Relaxed structures from a DFT study of a Si dangling bond (backed by three Si) near the interface of SiO2 on Si0.75Ge0.25(001) strained to Si

They can include metastable forms and reference structures, such as a clean host or a free molecule. Learned potentials proposed many of the starting structures, and made any amorphous part.

A reaction's end (Ge20H6O69Si113), relaxed in r2SCAN:
208
Lattice="10.8886 0 0 0 10.8886 0 0.5327 0.1803 30.2467" pbc="T T T"
O 2.814 8.201 0.14
O 8.32 2.717 0.238
Si 7.103 7.016 0.423
Si 4.42 4.112 0.647
Si 1.675 7.095 0.585
Si 3.951 9.302 0.643
Si 1.317 1.328 0.747
Si 7.239 1.587 0.76
H 8.287 8.213 0.784
Si 9.378 9.336 0.799
Si 9.407 3.805 0.857
Si 2.814 5.408 1.843
Si 5.578 8.117 1.915
Si 2.84 0.037 1.98
Si 8.222 5.523 1.957
Si 0.153 8.185 2.002
Si 8.277 0.018 2.129
Si 5.684 2.772 2.075
Si 10.908 2.616 2.186
Si 4.217 1.398 3.336
Si 1.495 4.065 3.314
Si 4.183 6.774 3.278
Si 9.65 6.799 3.333
Si 7 4.135 3.435
Si 6.852 9.498 3.358
Si 1.493 9.561 3.374
Si 9.611 1.299 3.559
Si 2.871 2.757 4.713
Ge 0.118 5.418 4.73
Si 2.865 8.162 4.683
Si 8.291 8.18 4.699
Si 8.299 2.751 4.822
Ge 5.518 5.438 4.752
Ge 5.524 10.882 4.76
Ge 0.119 10.816 4.854
Ge 1.51 6.825 6.132
Ge 6.937 6.835 6.141
Si 4.164 9.498 6.141
Ge 1.517 1.394 6.157
Ge 6.918 1.382 6.185
Si 4.18 4.072 6.165
Si 9.664 4.069 6.184
Si 9.598 9.467 6.191
Si 2.853 5.44 7.542
Si 8.298 5.431 7.523
Si 10.99 8.146 7.537
Si 5.543 8.189 7.531
Si 2.846 10.869 7.531
Si 5.537 2.744 7.551
Si 11.012 2.727 7.561
Si 8.286 10.872 7.554
Si 4.177 1.375 8.879
Si 9.633 1.366 8.916
Si 1.507 4.064 8.903
Si 6.943 4.076 8.895
Si 4.196 6.825 8.906
Si 9.64 6.788 8.891
Si 1.473 9.509 8.884
Si 6.911 9.525 8.905
Si 8.287 8.156 10.232
Si 2.875 2.734 10.278
Si 8.293 2.741 10.292
Ge 5.565 5.432 10.287
Ge 10.995 5.399 10.277
Si 2.843 8.195 10.274
Ge 5.518 10.904 10.275
Ge 10.991 10.856 10.294
Si 9.591 9.471 11.649
Ge 1.525 1.366 11.685
Ge 6.884 1.412 11.705
Si 4.213 4.064 11.697
Si 9.647 4.058 11.708
Ge 1.507 6.788 11.675
Ge 6.966 6.823 11.702
Si 4.157 9.561 11.686
Si 10.93 8.1 13.01
Si 5.548 8.23 13.001
Si 8.217 10.82 12.988
Si 11.031 2.713 13.053
Si 2.905 5.429 13.07
Si 8.326 5.425 13.101
Si 2.851 10.899 13.139
Si 5.531 2.779 13.165
Si 9.598 1.284 14.255
Si 1.412 9.426 14.319
Si 1.548 4.054 14.411
Si 4.261 6.881 14.376
Si 6.872 9.524 14.431
Si 6.969 4.13 14.509
Si 9.64 6.797 14.501
Si 4.178 1.415 14.563
Si 10.89 10.749 15.59
Si 8.367 2.647 15.707
Si 2.799 8.155 15.703
Ge 11.084 5.409 15.82
Ge 5.763 5.737 15.848
Si 8.266 8.218 15.806
Si 3.021 2.971 15.946
Ge 5.573 10.915 15.909
O 1.068 0.89 16.294
Si 10.07 3.616 16.985
Si 4.202 4.599 17.088
Si 1.809 6.572 17.124
Si 3.948 9.611 17.096
Si 9.412 9.755 17.1
Si 7.292 1.159 17.158
Si 0.805 2.005 17.441
O 2.313 2.622 17.447
Ge 6.931 7.182 17.501
O 3.021 5.602 17.654
O 8.362 10.902 17.657
H 3.017 10.536 17.801
H 9.642 3.98 18.347
O 5.009 3.977 18.358
O 1.102 7.218 18.44
O 9.988 8.968 18.423
O 6.797 2.011 18.46
Si 5.331 8.567 18.613
O 11.198 1.207 18.759
Si 6.315 3.41 19.116
O 7.541 4.48 19.152
O 9.588 6.417 19.186
Si 10.628 7.673 19.171
Si 8.005 6.034 19.377
O 5.926 9.86 19.458
O 4.749 7.534 19.76
Si 10.922 1.238 20.347
O 5.846 3.121 20.619
O 9.333 1.177 20.712
O 11.037 8.137 20.665
O 0.673 2.606 20.888
O 4.655 0.798 21.033
O 7.745 6.347 20.964
Si 5.64 10.411 20.96
O 0.708 10.779 20.961
O 3.26 2.974 21.253
Si 4.558 7.671 21.368
Si 4.72 2.354 21.48
O 1.588 4.97 21.623
Si 10.944 9.444 21.613
O 7.045 10.884 21.575
O 3.033 7.271 21.724
Si 8.599 0.259 21.842
Si 1.779 3.352 21.791
O 4.931 9.199 21.782
O 9.367 9.723 21.883
O 5.513 6.667 22.19
Si 7.017 6.126 22.401
Si 2.325 6.073 22.549
O 7.009 4.567 22.862
O 5.22 2.547 23.011
O 0.816 9.17 23.003
O 8.735 0.991 23.267
O 1.506 2.834 23.295
O 3.466 5.244 23.346
O 7.692 6.995 23.591
O 1.33 6.687 23.656
Si 6.221 3.525 23.834
H 1.963 3.237 24.04
Si 0.668 8.066 24.17
O 10.013 7.776 24.452
Si 8.1 1.229 24.725
O 7.222 2.589 24.689
O 5.361 4.401 24.891
Si 3.932 5.143 24.881
Si 8.583 7.248 24.919
O 7.196 10.826 25.149
O 4.05 6.611 25.533
O 1.358 8.604 25.51
O 2.779 4.232 25.572
O 9.342 1.45 25.737
O 8.736 5.842 25.723
O 7.97 8.392 25.897
O 5.453 8.849 25.946
H 2.851 10.594 25.993
Si 6.895 9.579 26.152
O 0.778 2.721 26.352
Si 4.549 7.685 26.639
Si 2.164 9.459 26.618
Si 10.176 2.274 26.839
Si 2.043 3.59 26.857
O 9.373 3.641 27.181
Si 8.974 5.216 27.197
O 3.258 8.434 27.273
O 3.105 2.627 27.604
O 5.27 4.166 27.651
O 1.124 10.03 27.722
O 6.935 10.201 27.653
O 1.613 4.788 27.84
O 5.385 6.841 27.752
O 10.18 6.054 27.91
O 5.368 1.45 27.97
O 7.592 5.353 28.014
O 10.381 1.255 28.089
Si 4.57 2.825 28.256
Si 6.02 5.458 28.31
Si 6.155 0.24 28.727
Si 0.56 5.556 28.795
Si 11.096 10.852 28.76
O 10.008 9.841 29.435
O 1.37 6.765 29.505
O 5.111 10.203 29.55
O 7.221 0.949 29.707
O 4.461 3.116 29.847
O 10.885 4.508 29.877
O 5.782 5.37 29.93
O 1.065 0.419 30.046
H 2.388 2.523 30.085

A reaction's end (Ge20H6O69Si113), relaxed in HSE06:
208
Lattice="10.8886 0 0 0 10.8886 0 0.5327 0.1803 30.2467" pbc="T T T"
O 2.824 8.194 0.168
O 8.322 2.717 0.268
Si 7.1 7.002 0.435
Si 1.686 7.089 0.607
Si 4.429 4.125 0.662
Si 3.96 9.293 0.668
Si 1.315 1.305 0.757
Si 7.245 1.584 0.78
H 8.292 8.211 0.832
Si 9.382 9.329 0.808
Si 9.409 3.803 0.882
Si 2.83 5.415 1.868
Si 5.588 8.11 1.934
Si 2.835 0.021 1.996
Si 8.221 5.52 1.977
Si 0.156 8.18 2.013
Si 8.287 0.015 2.141
Si 5.683 2.767 2.083
Si 10.922 2.613 2.193
Si 4.214 1.394 3.34
Si 1.505 4.062 3.322
Si 4.19 6.777 3.298
Si 9.651 6.798 3.343
Si 7 4.128 3.445
Si 6.862 9.495 3.366
Si 1.494 9.55 3.389
Si 9.621 1.299 3.566
Si 2.876 2.754 4.72
Ge 0.122 5.414 4.732
Si 2.869 8.159 4.696
Si 8.297 8.179 4.707
Si 8.304 2.748 4.826
Ge 5.522 5.434 4.762
Ge 5.526 10.879 4.761
Ge 0.122 10.812 4.862
Ge 1.512 6.819 6.138
Ge 6.942 6.833 6.148
Si 4.167 9.497 6.147
Ge 1.52 1.392 6.162
Ge 6.921 1.379 6.185
Si 4.182 4.069 6.172
Si 9.667 4.066 6.186
Si 9.6 9.464 6.198
Si 2.855 5.436 7.545
Si 8.303 5.428 7.524
Si 10.992 8.144 7.538
Si 5.545 8.188 7.534
Si 2.851 10.867 7.533
Si 5.541 2.741 7.551
Si 11.013 2.726 7.562
Si 8.288 10.87 7.556
Si 4.18 1.375 8.877
Si 9.632 1.366 8.912
Si 1.509 4.062 8.901
Si 6.947 4.072 8.891
Si 4.196 6.825 8.904
Si 9.642 6.787 8.889
Si 1.476 9.506 8.88
Si 6.913 9.523 8.904
Si 8.289 8.154 10.225
Si 2.878 2.732 10.271
Si 8.294 2.739 10.287
Ge 5.567 5.43 10.279
Ge 10.997 5.399 10.273
Si 2.844 8.194 10.27
Ge 5.521 10.903 10.271
Ge 10.992 10.854 10.286
Si 9.592 9.469 11.639
Ge 1.527 1.363 11.675
Ge 6.886 1.412 11.703
Si 4.214 4.062 11.687
Si 9.646 4.057 11.699
Ge 1.508 6.789 11.673
Ge 6.966 6.822 11.693
Si 4.155 9.561 11.677
Si 11.03 2.713 13.036
Si 10.93 8.105 13.003
Si 5.544 8.23 12.987
Si 8.221 10.815 12.98
Si 2.909 5.426 13.059
Si 8.326 5.423 13.088
Si 2.852 10.897 13.129
Si 5.527 2.779 13.156
Si 9.604 1.284 14.238
Si 1.414 9.429 14.313
Si 1.547 4.05 14.389
Si 4.26 6.882 14.363
Si 6.868 9.521 14.415
Si 6.966 4.131 14.493
Si 9.633 6.799 14.483
Si 4.173 1.414 14.551
Si 10.887 10.75 15.578
Si 8.366 2.645 15.677
Si 2.801 8.153 15.691
Ge 11.084 5.41 15.788
Ge 5.764 5.74 15.833
Si 8.251 8.21 15.789
Si 3.009 2.969 15.928
Ge 5.571 10.911 15.892
O 1.052 0.873 16.316
Si 10.064 3.62 16.949
Si 7.292 1.162 17.132
Si 4.196 4.596 17.065
Si 1.806 6.566 17.102
Si 3.952 9.606 17.086
Si 9.399 9.749 17.069
Si 0.795 2.015 17.433
O 2.301 2.627 17.423
Ge 6.926 7.178 17.498
O 3.016 5.598 17.628
O 8.359 10.902 17.624
H 3.018 10.531 17.782
O 5.013 3.976 18.327
H 9.623 4.001 18.301
O 6.801 2.022 18.427
O 1.089 7.208 18.411
O 9.981 8.956 18.38
Si 5.329 8.57 18.614
O 11.186 1.262 18.773
Si 6.311 3.411 19.093
O 7.536 4.48 19.143
Si 10.623 7.676 19.144
O 9.583 6.423 19.184
Si 8.006 6.029 19.377
O 5.918 9.864 19.454
O 4.756 7.544 19.767
Si 10.916 1.267 20.359
O 5.831 3.118 20.59
O 11.043 8.162 20.626
O 9.331 1.204 20.732
O 0.668 2.625 20.918
O 0.7 10.799 20.949
O 4.649 0.802 21.023
O 7.75 6.33 20.964
Si 5.636 10.42 20.953
O 3.255 2.98 21.256
Si 4.571 7.683 21.374
Si 4.715 2.357 21.464
Si 10.937 9.458 21.583
O 7.042 10.897 21.559
O 1.595 4.979 21.656
O 3.053 7.271 21.731
Si 8.594 0.262 21.837
Si 1.783 3.361 21.811
O 4.931 9.214 21.78
O 9.359 9.727 21.842
O 5.541 6.701 22.202
Si 7.034 6.132 22.408
Si 2.337 6.089 22.567
O 6.993 4.577 22.874
O 5.225 2.547 22.989
O 0.796 9.18 22.976
O 8.732 0.954 23.279
O 1.525 2.834 23.312
O 3.474 5.265 23.368
O 7.738 6.985 23.59
O 1.346 6.722 23.664
Si 6.213 3.518 23.828
H 1.962 3.249 24.058
Si 0.678 8.101 24.166
O 10.035 7.799 24.486
Si 8.099 1.224 24.729
O 7.221 2.579 24.666
O 5.344 4.363 24.899
Si 3.936 5.137 24.898
Si 8.604 7.257 24.929
O 7.194 10.834 25.179
O 1.386 8.676 25.478
O 2.764 4.248 25.584
O 4.082 6.595 25.557
O 9.342 1.468 25.732
O 8.761 5.859 25.743
O 7.968 8.399 25.894
O 5.457 8.845 25.975
H 2.889 10.624 26.061
Si 6.896 9.581 26.171
O 0.785 2.715 26.374
Si 2.179 9.476 26.632
Si 4.556 7.678 26.661
Si 10.178 2.273 26.844
Si 2.047 3.591 26.871
O 9.384 3.645 27.187
Si 8.99 5.221 27.21
O 3.252 8.419 27.27
O 3.126 2.641 27.602
O 5.301 4.165 27.676
O 1.127 10.02 27.738
O 6.928 10.203 27.672
O 5.386 6.839 27.781
O 1.613 4.774 27.866
O 10.194 6.05 27.933
O 5.368 1.455 28.016
O 7.607 5.366 28.021
O 10.374 1.236 28.079
Si 4.579 2.837 28.276
Si 6.038 5.462 28.33
Si 6.159 0.239 28.755
Si 0.569 5.548 28.82
Si 11.086 10.84 28.766
O 10.005 9.825 29.443
O 1.387 6.746 29.532
O 5.123 10.202 29.583
O 7.229 0.944 29.73
O 4.438 3.153 29.858
O 10.884 4.511 29.904
O 5.81 5.371 29.951
O 1.032 0.415 30.063
H 2.417 2.472 30.087
